Relaxed structures from a DFT study of these cases:
- an inhibitor layer of trimethoxy(propyl)silane (bound by Si(nPr)(OMe)3 → SiC5H13O2* + CH2O* + ½ H2) on bare W(110)
- a full inhibitor layer of trimethoxy(propyl)silane (bound by Si(nPr)(OMe)3 → SiC5H13O2* + CH2O* + ½ H2) on bare W(110)

They can include metastable forms and reference structures, such as a clean host or a free molecule. Learned potentials proposed many of the starting structures, and made any amorphous part.

A slab (C12H30O6Si2W84), relaxed in r2SCAN+rVV10 with the first 42 atoms held:
134
Lattice="12.9382 0 0 -5.9863 11.47 0 0 0 25" pbc="T T F"
W 3.862 0.273 6
W 11.586 0.819 6
W 6.373 1.365 6
W 1.159 1.912 6
W 8.883 2.458 6
W 3.669 3.004 6
W -1.545 3.55 6
W 6.179 4.096 6
W 0.965 4.643 6
W 8.69 5.189 6
W 3.476 5.735 6
W -1.738 6.281 6
W 5.986 6.827 6
W 0.772 7.374 6
W 8.497 7.92 6
W 3.283 8.466 6
W -1.931 9.012 6
W 5.793 9.558 6
W 0.579 10.104 6
W -4.635 10.651 6
W 3.09 11.197 6
W 0 0 8.235
W 7.724 0.546 8.235
W 2.51 1.092 8.235
W 10.235 1.639 8.235
W 5.021 2.185 8.235
W -0.193 2.731 8.235
W 7.531 3.277 8.235
W 2.317 3.823 8.235
W 10.042 4.37 8.235
W 4.828 4.916 8.235
W -0.386 5.462 8.235
W 7.338 6.008 8.235
W 2.124 6.554 8.235
W -3.09 7.101 8.235
W 4.635 7.647 8.235
W -0.579 8.193 8.235
W 7.145 8.739 8.235
W 1.931 9.285 8.235
W -3.283 9.832 8.235
W 4.441 10.378 8.235
W -0.772 10.924 8.235
W 0.804 7.375 10.45
W 3.863 0.28 10.495
W 11.579 0.816 10.467
W 6.373 1.356 10.469
W 1.155 1.927 10.471
W 8.882 2.451 10.461
W 3.678 2.994 10.478
W -1.548 3.544 10.475
W 6.179 4.102 10.484
W 0.963 4.664 10.451
W 8.706 5.195 10.489
W 3.489 5.733 10.488
W -1.737 6.289 10.461
W 6.004 6.819 10.459
W 8.495 7.912 10.487
W 3.272 8.453 10.486
W -1.942 9.01 10.469
W 5.78 9.55 10.468
W 0.564 10.108 10.471
W -4.648 10.66 10.455
W 3.083 11.183 10.476
W 7.716 0.554 12.608
W 10.23 1.616 12.644
W -0.201 2.724 12.632
W 7.576 3.256 12.611
W 10.074 4.343 12.599
W 4.834 4.934 12.644
W -0.377 5.431 12.599
W -0.551 8.137 12.585
W 7.175 8.752 12.643
W 4.458 10.387 12.633
W 6.933 11.467 12.604
W 2.445 1.094 12.703
W 5.041 2.172 12.714
W 2.334 3.825 12.675
W 7.362 5.986 12.732
W 2.126 6.515 12.741
W -3.039 7.162 12.733
W 4.579 7.669 12.701
W 1.908 9.316 12.687
W -3.318 9.834 12.654
W -0.798 10.934 12.662
O -2.042 10.026 14.29
O 8.59 6.547 14.383
C -1.937 8.582 14.354
C 7.455 7.363 14.481
H -0.822 8.373 14.577
H 7.73 8.459 14.634
Si 3.092 2.798 14.825
O 2.17 9.219 14.815
O 2.561 1.12 14.907
O 4.788 2.39 14.867
O 2.256 6.646 14.944
Si 3.407 7.967 14.916
H -2.438 8.199 15.248
H 6.798 7.041 15.283
H 0.571 5.634 15.507
H 0.539 10.261 15.465
H -4.702 11.097 15.473
H 0.599 1.264 15.602
C 1.503 0.66 15.749
H 6.442 1.499 15.665
H 4.938 0.533 15.782
C 1.152 6.5 15.833
H 0.515 7.388 15.814
C 1.55 10.035 15.806
C 5.369 1.535 15.858
H 6.141 9.413 15.86
H 2.11 10.971 15.907
H 3.694 5.373 16.364
C 2.828 3.413 16.595
H 1.798 3.766 16.707
H 1.821 0.706 16.793
H 1.523 6.331 16.847
H 5.702 7.033 16.822
C 3.876 8.204 16.758
H 1.517 9.512 16.763
H 5.179 1.951 16.85
H 4.843 4.162 16.851
C 6.21 9.145 16.918
C 3.815 4.504 17.016
H 3.624 9.241 17.007
C 5.305 7.962 17.244
H 7.257 8.939 17.155
H 2.929 2.555 17.273
H 3.176 7.586 17.334
H 5.9 10.023 17.492
H 5.3 7.812 18.329
C 3.648 4.905 18.477
H 2.638 5.279 18.671
H 4.358 5.682 18.767
H 3.804 4.046 19.134
